Relaxed structures: amorphous SiO2/HfO2 with an oxide layer of 50% Gd and 50% Po

Each slab has the added oxide between SiO2 below and HfO2 above. Learned potentials melted, quenched and relaxed it. DFT then relaxed only its middle, for up to 12 steps.

A slab (Gd4Hf24O110Po4Si24), relaxed in r2SCAN:
166
Lattice="10.5 0 0 0 10.5 0 0 0 29" pbc="T T F"
O 7.79 6.24 5.025
O 10.41 6.859 5.015
O 4.939 6.402 5.077
O 6.233 4.165 5.25
O 9.533 4.225 5.355
O 2.525 7.428 5.4
O 0.733 9.463 5.386
O 2.498 0.951 5.565
O 7.831 2.153 5.647
Si 6.339 5.727 5.58
Si 9.263 5.832 5.608
O 10.414 1.648 5.671
Si 0.988 7.881 5.735
O 5.089 1.95 5.809
Si 1.001 0.464 6.013
Si 6.422 2.822 6.118
Si 9.294 2.764 6.081
Si 3.802 6.824 6.192
Si 3.625 1.691 6.477
O 2.949 3.075 6.963
O 3.467 5.588 7.225
O 6.349 5.993 7.187
O 9.305 6.053 7.232
O 4.55 7.909 7.157
O 0.857 7.606 7.338
O 0.977 0.293 7.619
O 1.061 4.887 7.574
O 3.947 0.714 7.71
O 9.174 3.035 7.705
O 6.599 3.22 7.705
O 7.126 8.416 7.662
Si 2.572 4.368 7.838
Si 5.906 7.375 7.892
Si 0.24 6.236 7.968
O 9.079 9.995 8.35
O 6.504 0.295 8.455
Si 7.905 3.385 8.682
Si 7.565 9.588 8.681
Si 4.937 0.392 8.915
Si 0.06 10.434 8.876
O 2.771 4.164 9.427
O 5.634 7.029 9.438
O 7.896 4.832 9.456
O 0.458 6.577 9.549
O 4.356 9.502 9.528
O 0.734 9.236 9.667
O 10.451 1.239 9.804
O 8.084 2.33 9.935
O 4.797 1.494 10.097
O 7.308 8.922 10.176
Si 0.918 7.864 10.497
Si 6.318 7.747 10.708
Si 9.233 1.571 10.842
O 2.552 7.989 10.874
Si 2.545 3.921 11.01
Si 7.601 5.082 11.041
Si 3.793 9.011 10.971
O 2.565 2.301 11.31
Si 3.951 1.462 11.477
O 6.418 4.066 11.459
O 7.128 6.594 11.5
O 8.781 0.264 11.62
O 1.153 4.524 11.576
O 5.115 8.303 11.665
O 3.811 4.526 11.835
O 0.008 7.853 11.784
O 9.922 2.586 11.924
O 8.96 4.969 11.904
O 3.588 10.405 11.854
Si 10.261 4.111 12.341
Si 5.177 3.89 12.507
O 4.833 2.249 12.608
Gd 9.619 9.31 13.033
O 1.156 10.057 13.817
O 10.428 4.176 13.944
O 5.593 4.56 13.878
O 8.194 8.111 14.34
O 9.479 1.029 14.421
Po 0.906 1.464 14.404
O 1.169 7.225 14.467
Po 5.232 9.621 14.528
Gd 6.794 6.24 14.69
O 5.136 7.675 14.703
Po 1.495 5.495 15.28
Po 8.382 2.908 15.562
Gd 1.732 8.915 15.833
O 3.741 10.041 15.753
O 6.684 10.006 15.836
O 7.37 4.6 16.246
Hf 8.2 8.772 16.241
O 1.491 0.847 16.282
O 10.198 2.695 16.434
O 10.081 9.531 16.386
O 10.464 5.737 16.52
O 2.751 6.417 16.668
O 7.265 7.098 16.774
O 8.029 1.462 16.929
Hf 10.195 0.859 17.53
O 5.366 2.018 17.986
O 1.954 9.299 18.016
Gd 3.386 0.589 18.051
O 1.78 4.218 18.225
O 8.243 9.562 18.167
O 8.682 4.26 18.345
O 5.179 4.941 18.32
Hf 7.164 5.679 18.26
O 5.291 9.885 18.361
Hf 6.864 0.689 18.51
Hf 10.463 5.34 18.472
Hf 3.245 5.705 18.492
O 1.176 1.461 18.79
O 9.067 6.739 18.915
O 9.078 1.366 19.165
O 1.339 6.598 19.233
O 3.718 7.364 19.418
O 6.683 7.296 19.491
Hf 5.182 3.23 19.65
O 3.551 2.017 19.795
Hf 1.802 8.477 19.773
Hf 8.539 8.453 19.807
Hf 1.831 3.003 19.851
Hf 8.528 3.077 19.939
Hf 5.204 8.61 19.861
O 6.776 1.987 20.047
O 6.943 4.49 20.246
O 10.413 9.225 20.216
O 10.448 4.092 20.253
O 3.407 4.487 20.275
O 3.392 9.708 20.34
O 6.962 9.759 20.361
O 1.678 3.21 21.952
O 5.176 3.209 21.952
O 8.677 3.209 21.953
O 1.675 8.459 21.953
O 5.177 8.459 21.955
O 8.677 8.459 21.955
O 1.678 0.484 22.148
O 5.179 0.484 22.148
O 1.68 5.735 22.145
O 5.176 5.734 22.149
O 8.676 0.483 22.153
O 8.678 5.732 22.152
Hf 3.428 4.62 22.437
Hf 6.926 4.621 22.437
Hf 10.428 4.621 22.436
Hf 3.427 9.871 22.437
Hf 6.927 9.87 22.442
Hf 10.427 9.87 22.44
Hf 1.679 1.957 23.535
Hf 5.178 1.955 23.535
Hf 8.677 1.956 23.537
Hf 1.679 7.205 23.535
Hf 5.177 7.205 23.538
Hf 8.678 7.205 23.538
O 3.427 3.248 23.908
O 6.923 3.247 23.908
O 10.428 3.247 23.906
O 3.423 8.498 23.907
O 6.927 8.498 23.913
O 10.427 8.495 23.91
O 3.429 0.808 23.962
O 6.926 0.808 23.966
O 10.428 0.808 23.962
O 3.428 6.057 23.964
O 6.926 6.058 23.962
O 10.43 6.055 23.961

A slab (Gd4Hf24O110Po4Si24), relaxed in r2SCAN:
166
Lattice="10.5 0 0 0 10.5 0 0 0 29" pbc="T T F"
O 7.074 5.351 5.209
O 8.519 3.264 5.28
O 4.987 6.878 5.369
O 9.658 9.838 5.401
O 0.181 1.954 5.549
O 5.812 2.971 5.647
O 0.359 4.674 5.561
O 2.232 6.563 5.639
O 10.15 7.222 5.572
O 7.643 7.976 5.65
O 3.707 4.437 5.684
Si 7.146 3.866 5.878
Si 6.57 6.749 5.86
Si 9.993 3.36 5.972
Si 3.713 6.039 6.032
Si 0.732 6.16 6.141
Si 9.18 8.419 6.077
Si 0.029 0.477 6.2
O 3.584 1.677 6.292
Si 4.358 3.107 6.381
O 1.559 10.446 6.409
Si 2.772 0.63 7.251
O 6.54 6.491 7.448
O 7.267 3.893 7.502
O 9.779 0.637 7.645
O 9.819 3.483 7.583
O 3.912 6.239 7.636
O 9.44 8.628 7.696
O 0.684 6.24 7.771
O 3.672 9.899 7.852
O 4.418 3.445 7.951
O 2.139 1.494 8.479
Si 8.556 4.02 8.457
Si 5.299 6.483 8.46
Si 9.726 9.904 8.721
O 8.817 5.601 8.78
O 5.261 8.01 9.061
Si 10.312 6.165 9.155
Si 4.26 9.284 9.24
Si 4.409 3.896 9.481
O 5.327 5.266 9.57
O 8.408 9.937 9.618
O 0.576 10.176 9.608
O 8.421 3.184 9.845
Si 1.357 1.103 9.858
O 2.888 4.161 9.921
O 4.9 0.086 9.989
O 0.483 5.039 10.125
O 10.302 7.491 10.111
O 3.044 8.749 10.124
O 0.271 2.148 10.469
O 4.852 2.673 10.48
O 2.587 1.113 10.913
Si 4.217 1.22 10.919
Si 1.898 4.98 10.885
Si 9.276 2.497 11.057
O 2.607 6.399 11.122
Si 8.268 10.037 11.227
Si 2.858 7.96 11.524
O 8.594 1.106 11.566
Si 10.463 7.923 11.72
O 6.885 9.535 11.777
O 9.454 9.171 11.923
O 1.442 8.524 12.077
O 9.328 3.395 12.416
O 1.827 4.296 12.357
O 4.483 0.982 12.485
O 4.094 8.018 12.507
O 10.252 6.726 12.759
O 6.028 5.666 13.006
Gd 6.175 8.03 13.12
O 6.694 1.905 13.532
Po 4.181 4.975 13.632
Si 5.403 0.965 13.777
Po 0.944 3.054 13.788
Gd 7.471 4.055 13.754
O 5.929 10.001 14.332
O 8.284 7.968 14.398
Po 8.448 0.745 14.546
O 0.03 0.872 14.598
O 2.673 3.335 14.927
O 3.413 6.278 14.931
Gd 10.393 6.741 14.914
O 5.298 3.933 14.969
O 0.144 4.417 14.97
O 4.605 1.327 15.149
O 8.504 2.643 15.245
O 8.357 5.579 15.226
O 6.048 7.025 15.4
Si 7.649 7.043 15.568
O 0.776 8.452 16.243
Hf 5.551 10.368 16.408
O 7.701 10.472 16.356
Gd 0.943 0.293 16.515
Hf 4.001 2.892 16.491
Hf 4.377 6.89 16.596
O 4.312 8.866 16.592
Hf 9.373 3.897 16.786
O 2.801 1.282 17.046
O 8.174 7.609 16.972
O 10.415 2.202 17.25
O 10.278 5.643 17.321
O 7.495 4.267 17.364
O 4.423 4.804 17.408
O 5.389 1.642 17.478
O 2.743 6.707 17.913
Hf 1.267 8.059 18.081
O 9.919 10.409 18.105
O 5.808 6.966 18.153
Hf 8.419 9.155 18.174
O 6.309 9.839 18.301
O 2.127 9.743 18.467
O 2.892 3.13 18.649
Hf 6.328 4.965 18.727
O 9.986 7.815 18.884
O 9.525 3.714 18.97
Hf 2.759 1.131 19.113
Hf 2.952 5.043 19.122
Hf 9.815 1.733 19.22
Hf 9.738 5.778 19.273
Hf 6.157 1.45 19.374
O 5.774 3.292 19.479
Po 5.689 8.296 19.732
O 8.045 0.875 19.775
O 1.131 5.591 19.908
O 7.826 5.656 19.918
O 7.65 8.461 19.902
O 4.476 0.491 19.957
O 0.994 1.062 19.966
O 4.557 5.664 19.999
O 2.729 1.831 21.594
O 6.234 1.827 21.593
O 9.732 1.83 21.597
O 2.728 7.081 21.596
O 6.234 7.078 21.591
O 9.735 7.079 21.591
O 2.732 4.552 21.79
O 6.232 4.55 21.784
O 9.733 4.551 21.793
O 2.731 9.803 21.793
O 6.233 9.799 21.787
O 9.731 9.802 21.788
Hf 0.98 0.417 22.079
Hf 4.483 0.415 22.076
Hf 7.982 0.417 22.078
Hf 0.983 5.667 22.079
Hf 4.482 5.666 22.075
Hf 7.983 5.665 22.073
Hf 2.732 3.079 23.179
Hf 6.232 3.08 23.177
Hf 9.731 3.079 23.183
Hf 2.731 8.33 23.181
Hf 6.233 8.328 23.177
Hf 9.731 8.328 23.177
O 4.481 1.783 23.548
O 4.484 7.032 23.549
O 7.983 7.034 23.547
O 0.982 1.785 23.554
O 7.982 1.784 23.553
O 0.982 4.227 23.607
O 4.483 4.225 23.602
O 7.978 4.227 23.604
O 0.98 7.034 23.554
O 0.979 9.477 23.605
O 4.483 9.474 23.603
O 7.981 9.476 23.604

A slab (Gd4Hf24O110Po4Si24), relaxed in r2SCAN:
166
Lattice="10.5 0 0 0 10.5 0 0 0 29" pbc="T T F"
O 1.726 0.815 5.077
O 8.563 4.352 5.131
O 8.873 7.211 5.21
O 9.904 9.843 5.198
O 4.494 1.259 5.276
O 7.326 1.817 5.401
O 9.898 2.016 5.435
O 2.766 3.223 5.458
Si 0.227 0.651 5.739
O 5.592 3.574 5.682
O 6.58 5.995 5.739
Si 2.967 1.622 5.769
Si 8.563 2.838 5.816
Si 8.208 5.837 5.787
Si 5.797 2.002 5.944
O 1.761 5.754 5.963
Si 9.53 8.482 6.026
Si 2.728 4.519 6.412
Si 5.654 4.928 6.548
O 0.451 7.987 6.58
O 4.114 5.325 6.673
Si 1.43 6.865 7.114
O 8.553 8.902 7.239
O 0.432 0.506 7.355
O 2.876 1.287 7.364
O 8.455 3.114 7.43
O 8.64 5.703 7.358
O 5.712 1.647 7.515
O 2.737 7.598 7.744
O 2.188 3.916 7.827
O 6.353 4.644 7.994
Si 7.969 4.474 8.204
Si 1.719 0.686 8.339
O 0.811 6.047 8.366
Si 5.53 0.616 8.743
Si 8.082 9.222 8.737
O 6.681 10.021 8.657
O 4.276 10.092 8.781
Si 1.672 4.856 9.047
O 5.162 7.01 8.969
Si 3.548 7.041 9.075
O 1.822 9.76 9.088
O 7.674 7.818 9.497
O 1.539 1.689 9.6
O 3.03 5.576 9.616
O 8.58 4.362 9.675
O 9.278 9.839 9.65
Si 3.205 9.625 9.895
O 5.439 1.48 10.116
O 0.769 4.264 10.24
Si 6.275 7.303 10.153
O 3.162 8.066 10.277
Si 9.725 4.496 10.821
O 5.63 8.536 11.047
O 6.567 6.066 11.136
O 3.412 0.096 11.186
Si 4.622 1.191 11.509
Po 9.633 9.074 11.518
Gd 1.446 1.848 11.735
O 9.523 5.818 11.667
O 9.678 3.131 11.763
O 3.706 2.434 11.961
O 0.527 10.331 12.006
Po 4.589 4.717 12.103
O 8.053 10.178 12.051
O 4.19 6.688 12.346
Si 5.047 8.048 12.506
O 5.728 0.726 12.585
Si 7.225 0.511 13.163
Gd 7.896 6.079 13.155
O 7.893 1.989 13.335
O 4.056 9.059 13.262
Si 9.281 2.877 13.365
O 6.101 4.482 13.365
O 6.433 7.896 13.365
O 3.105 4.575 13.504
O 0.144 2.326 13.996
O 8.775 4.226 14.126
O 9.258 7.75 14.134
Po 2.297 8.475 14.254
O 7.309 10.317 14.622
O 2.307 10.409 14.828
Si 2.944 5.294 14.985
O 3.431 6.889 14.992
O 5.142 1.634 15.289
Gd 6.497 3.3 15.27
Hf 6.503 8.315 15.339
O 1.422 5.16 15.454
O 6.276 6.37 15.589
O 4.935 9.354 15.85
O 4.027 4.61 16.007
Hf 9.801 7.945 16.026
O 8.397 2.336 16.125
Gd 10.185 4.011 16.064
O 1.328 8.17 16.148
O 10.166 10.299 16.058
Si 4.931 0.421 16.297
Hf 1.413 0.708 16.45
O 9.087 6.07 16.426
Hf 8.31 0.415 16.461
O 8.028 8.772 16.503
O 3.513 0.586 17.164
O 1.106 2.571 17.208
Hf 5.214 5.703 17.187
O 6.3 0.458 17.268
O 6.359 4.016 17.399
O 6.756 6.952 18.068
O 3.984 7.17 18.084
O 1.261 0.027 18.327
O 10.097 4.607 18.345
Hf 8.735 6.133 18.408
O 10.045 7.633 18.397
O 8.616 0.127 18.466
Po 1.908 7.18 18.611
Hf 3.379 0.344 19.168
Hf 0.978 3.433 19.214
Hf 6.599 0.219 19.302
O 4.96 1.66 19.292
O 5.079 5.289 19.297
O 4.888 9.469 19.258
Hf 6.13 3.574 19.376
Hf 5.591 7.541 19.511
Hf 10.244 0.21 19.593
O 10.156 2.053 19.706
O 2.026 5.306 19.673
O 7.663 5.109 19.823
O 2.362 8.812 19.812
O 2.343 1.944 19.855
O 7.404 1.984 19.886
O 7.249 8.829 19.907
O 0.939 0.115 21.444
O 6.188 0.117 21.45
O 0.942 3.616 21.442
O 6.192 3.616 21.449
O 0.94 7.117 21.444
O 6.189 7.118 21.449
O 3.467 0.117 21.643
O 8.717 0.117 21.646
O 3.471 3.617 21.642
O 8.719 3.617 21.646
O 3.468 7.116 21.643
O 8.717 7.119 21.647
Hf 2.357 1.867 21.927
Hf 7.606 1.868 21.934
Hf 2.358 5.365 21.927
Hf 7.607 5.367 21.933
Hf 2.355 8.866 21.927
Hf 7.604 8.868 21.936
Hf 4.939 0.116 23.034
Hf 10.193 0.116 23.03
Hf 4.942 3.615 23.033
Hf 10.194 3.616 23.03
Hf 4.94 7.115 23.033
Hf 10.193 7.117 23.03
O 0.988 1.867 23.398
O 6.237 1.866 23.406
O 0.989 5.364 23.398
O 6.237 5.366 23.403
O 0.988 8.867 23.401
O 6.236 8.866 23.408
O 3.795 1.867 23.456
O 9.047 1.868 23.459
O 3.796 5.366 23.457
O 9.049 5.369 23.458
O 3.795 8.866 23.455
O 9.048 8.869 23.459

A slab (Gd4Hf24O110Po4Si24), relaxed in r2SCAN:
166
Lattice="10.5 0 0 0 10.5 0 0 0 29" pbc="T T F"
O 9.453 1.031 5.225
O 2.692 1.472 5.238
O 0.976 9.902 5.217
O 9.105 8.671 5.424
O 3.424 9.337 5.41
O 3.265 4.152 5.46
O 4.354 6.725 5.483
O 8.498 3.562 5.607
Si 9.963 10.041 5.737
Si 2.359 10.477 5.832
O 0.69 3.065 5.856
O 5.934 4.643 5.895
Si 9.647 2.476 6.02
Si 2.338 2.895 5.988
O 8.193 6.123 5.951
Si 4.397 5.188 6.098
Si 4.208 8.184 6.23
Si 7.524 4.675 6.335
O 5.645 8.907 6.509
Si 8.807 7.499 6.557
O 10.143 7.243 7.42
O 9.979 10.101 7.359
O 2.252 0.192 7.465
O 2.799 2.696 7.544
O 9.347 2.107 7.583
O 3.351 7.867 7.583
O 7.481 0.161 7.711
O 3.961 5.355 7.667
O 7.769 8.031 7.664
Si 6.704 9.219 7.694
O 7.533 4.379 7.922
Si 9.003 0.622 8.14
Si 2.952 1.328 8.409
Si 3.072 6.487 8.419
O 1.5 6.109 8.552
O 4.458 0.77 8.673
Si 10.477 6.574 8.911
O 9.23 5.591 9.24
O 6.046 9.36 9.198
Si 7.805 4.848 9.431
O 9.28 0.42 9.684
Si 5.478 0.268 9.815
O 2.223 1.61 9.791
O 3.893 6.531 9.817
O 6.532 5.694 10.08
O 6.486 1.495 10.198
O 8.095 3.524 10.314
O 0.123 7.157 10.451
Si 5.031 5.913 10.771
Si 9.719 0.716 11.183
Si 7.324 2.424 11.233
O 4.756 10.492 11.202
O 0.212 2.01 11.299
Si 1.84 1.972 11.31
O 4.632 4.479 11.427
O 2.819 8.757 11.639
O 2.325 3.402 11.849
O 10.365 9.928 11.843
O 8.422 1.353 11.926
Si 0.493 6.513 11.922
O 2.077 6.281 12.053
O 5.069 6.95 12.068
O 2.405 0.773 12.201
Si 3.539 10.137 12.182
O 6.912 3.152 12.582
Si 3.761 3.692 12.586
O 10.169 5.28 12.64
O 4.381 2.349 13.125
O 0.052 7.622 13.102
Po 3.345 7.558 13.169
Si 10.422 9.269 13.341
Gd 9.544 3.116 13.411
O 4.096 9.668 13.616
O 3.675 4.792 13.857
Po 6.196 5.469 13.939
O 0.648 1.872 13.992
O 9.056 9.531 14.063
O 1.302 9.577 14.149
Gd 6.097 1.562 14.334
O 8.075 5.635 14.71
Hf 10.188 6.086 14.784
O 8.171 2.435 14.915
O 1.661 5.901 14.968
O 5.481 6.929 15.105
Po 1.761 0.865 15.228
O 6.038 3.938 15.24
Si 2.815 4.82 15.365
O 6.495 10.124 15.402
O 9.98 4.253 15.503
O 2.446 3.338 15.85
O 4.682 1.374 16.037
Gd 8.447 9.405 16.127
Hf 7.969 3.94 16.209
O 0.121 0.368 16.337
O 9.86 7.31 16.286
O 3.827 5.408 16.506
Hf 5.491 10.375 17.112
Gd 4.881 3.292 17.224
Hf 5.184 6.931 17.186
O 4.234 8.742 17.315
O 7.093 2.655 17.363
O 6.826 8.155 17.498
O 6.489 5.319 17.594
O 7.454 0.112 17.724
O 2.031 1.401 17.943
Po 0.37 3.388 17.907
O 1.171 5.397 17.897
O 1.474 8.756 17.907
O 9.029 4.382 18.05
Hf 0.122 7.237 18.195
Hf 0.381 0.111 18.35
O 9.49 9.109 18.435
O 5.201 1.487 18.576
O 9.568 1.633 18.778
O 3.893 6.714 18.911
Hf 7.413 1.621 19.114
O 3.655 3.553 19.107
Hf 7.605 5.28 19.329
O 9.007 6.811 19.268
Hf 2.951 8.562 19.261
Hf 7.683 8.606 19.299
Hf 2.623 5.217 19.401
Hf 3.314 1.427 19.506
O 4.053 10.11 19.584
O 1.138 3.608 19.802
O 6.817 3.478 19.881
O 6.553 6.946 19.876
O 1.443 6.997 19.865
O 1.531 10.416 19.944
O 6.84 10.327 19.98
O 2.617 1.67 21.495
O 7.867 1.669 21.497
O 2.616 5.163 21.493
O 7.866 5.165 21.498
O 2.615 8.668 21.491
O 7.864 8.667 21.496
O 0.089 1.672 21.691
O 5.339 1.664 21.685
O 0.087 5.167 21.689
O 5.338 5.161 21.69
O 0.087 8.668 21.691
O 5.337 8.663 21.687
Hf 1.206 3.42 21.979
Hf 6.456 3.414 21.978
Hf 1.201 6.917 21.975
Hf 6.452 6.913 21.979
Hf 1.203 10.419 21.977
Hf 6.454 10.415 21.978
Hf 3.871 1.663 23.078
Hf 9.119 1.669 23.082
Hf 3.868 5.161 23.079
Hf 9.119 5.166 23.082
Hf 3.865 8.662 23.076
Hf 9.116 8.666 23.081
O 2.571 6.918 23.446
O 2.575 3.418 23.454
O 5.018 3.41 23.504
O 7.825 3.417 23.455
O 10.267 3.42 23.508
O 5.012 6.911 23.502
O 7.821 6.92 23.453
O 10.264 6.916 23.504
O 2.573 10.415 23.45
O 5.015 10.413 23.5
O 7.822 10.417 23.453
O 10.264 10.419 23.503

A slab (Gd4Hf24O110Po4Si24), relaxed in r2SCAN:
166
Lattice="10.5 0 0 0 10.5 0 0 0 29" pbc="T T F"
O 9.097 1.572 5.028
O 8.231 4.339 5.116
O 7.171 6.848 5.118
O 8.261 9.441 5.173
O 0.413 10.182 5.417
Si 9.341 0.075 5.679
Si 8.939 3.014 5.82
O 5.529 4.785 5.788
Si 7.1 5.345 5.798
Si 7.196 8.347 5.806
O 5.653 8.899 5.823
O 3.192 10.084 5.769
O 5.599 0.946 6.002
O 2.897 3.779 6.241
O 10.487 3.394 6.331
Si 4.717 10.113 6.389
Si 1.708 10.411 6.401
O 1.726 1.472 6.839
O 7.702 2.66 6.843
Si 4.393 4.19 6.847
Si 1.526 3.075 6.905
Si 6.295 1.896 7.14
O 9.164 0.213 7.297
O 7.702 8.119 7.335
O 7.541 5.536 7.358
O 5.116 2.912 7.542
O 1.435 9.415 7.657
O 4.487 10.1 7.998
O 4.138 5.215 8.079
O 6.744 0.899 8.332
Si 7.386 6.855 8.302
O 1.603 3.578 8.438
Si 8.28 0.438 8.617
O 5.848 6.997 8.801
Si 1.372 9.885 9.204
O 8.631 7.023 9.337
O 1.125 0.996 9.421
Si 4.781 5.904 9.455
O 8.948 1.474 9.618
O 8.162 9.598 9.558
Si 4.293 9.989 9.608
Si 1.257 2.623 9.736
O 0.179 8.96 9.759
O 2.774 9.398 9.818
Si 9.183 8.428 9.983
O 4.21 1.029 10.124
O 10.427 3.344 10.307
O 3.43 6.294 10.372
O 5.842 5.221 10.523
O 5.273 9.148 10.551
Si 9.06 2.613 10.738
O 7.691 3.449 10.662
O 2.372 2.717 10.89
Si 3.431 1.604 11.42
Si 7.109 4.714 11.492
O 0.719 6.386 11.464
Si 2.354 6.551 11.61
O 9.153 8.111 11.571
O 8.521 5.581 11.736
Si 9.694 6.649 12.122
O 2.596 0.323 12.15
O 9.312 2.09 12.244
O 2.681 8.044 12.178
Po 6.522 9.479 12.387
O 4.394 2.238 12.465
O 2.825 5.54 12.835
O 6.573 7.521 12.773
O 6.424 4.421 12.912
Si 3.018 9.448 12.902
O 4.627 9.524 13.346
Gd 5.133 6.066 13.649
O 7.149 1.52 13.666
Si 8.655 2.097 13.729
O 9.791 6.867 13.721
O 1.627 3.421 14.221
O 7.499 9.472 14.214
Si 2.497 4.779 14.326
Gd 5.287 2.533 14.359
O 2.345 9.371 14.396
O 9.572 1.038 14.624
O 8.725 3.48 14.572
O 4.016 4.442 14.77
Po 1.69 1.469 14.934
Gd 7.979 7.473 14.937
O 3.671 1.106 15.181
O 1.813 5.908 15.261
O 4.742 7.438 15.328
O 6.761 5.696 15.453
Po 0.657 7.619 15.579
Hf 4.176 9.305 15.611
Po 8.171 0.216 16.003
O 9.276 8.99 16.077
Hf 7.828 4.199 16.211
O 5.825 10.018 16.247
O 6.486 2.755 16.285
O 9.707 6.418 16.345
O 1.409 1.805 16.855
Gd 5.202 6.285 17.413
O 3.7 8.738 17.46
O 9.35 1.117 17.65
O 1.268 7.551 17.589
O 9.332 4.207 17.679
O 4.18 4.275 17.791
O 6.759 4.617 17.934
O 6.584 8.038 17.935
O 4.224 1.016 18.041
O 6.772 0.921 18.225
Hf 0.083 2.623 18.248
O 1.359 4.344 18.173
Hf 0.162 5.937 18.215
Hf 5.389 2.704 18.278
Hf 5.442 9.827 18.346
O 3.799 6.445 19.175
O 9.101 6.265 19.343
Hf 2.597 8.133 19.333
O 9.076 9.452 19.324
Hf 2.959 4.586 19.395
Hf 8.268 0.738 19.508
Hf 7.928 4.462 19.539
Hf 7.834 7.913 19.526
Hf 2.857 0.91 19.577
O 9.133 2.667 19.712
O 1.296 2.292 19.8
O 3.866 2.772 19.776
O 3.988 9.621 19.785
O 1.49 9.787 19.835
O 6.543 2.914 19.924
O 1.349 6.303 19.888
O 6.683 6.154 20.017
O 6.653 9.661 20.007
O 2.535 0.949 21.57
O 7.787 0.956 21.577
O 7.788 4.446 21.577
O 2.538 4.452 21.571
O 2.537 7.95 21.575
O 7.787 7.95 21.576
O 0.008 0.95 21.766
O 5.259 0.952 21.766
O 5.26 4.45 21.77
O 0.01 4.452 21.768
O 5.261 7.95 21.77
O 0.008 7.951 21.769
Hf 1.124 2.701 22.052
Hf 6.377 2.701 22.062
Hf 1.125 6.202 22.058
Hf 6.374 6.199 22.059
Hf 1.125 9.701 22.056
Hf 6.374 9.702 22.057
Hf 3.788 0.949 23.155
Hf 9.04 0.95 23.16
Hf 3.788 4.448 23.158
Hf 9.04 4.449 23.161
Hf 3.789 7.949 23.159
Hf 9.039 7.95 23.16
O 2.494 2.701 23.525
O 7.745 2.704 23.54
O 2.494 6.201 23.533
O 7.745 6.202 23.532
O 2.494 9.704 23.53
O 7.744 9.704 23.53
O 4.935 2.698 23.584
O 10.188 2.699 23.581
O 4.935 6.199 23.584
O 10.186 6.2 23.584
O 4.935 9.7 23.581
O 10.186 9.701 23.584
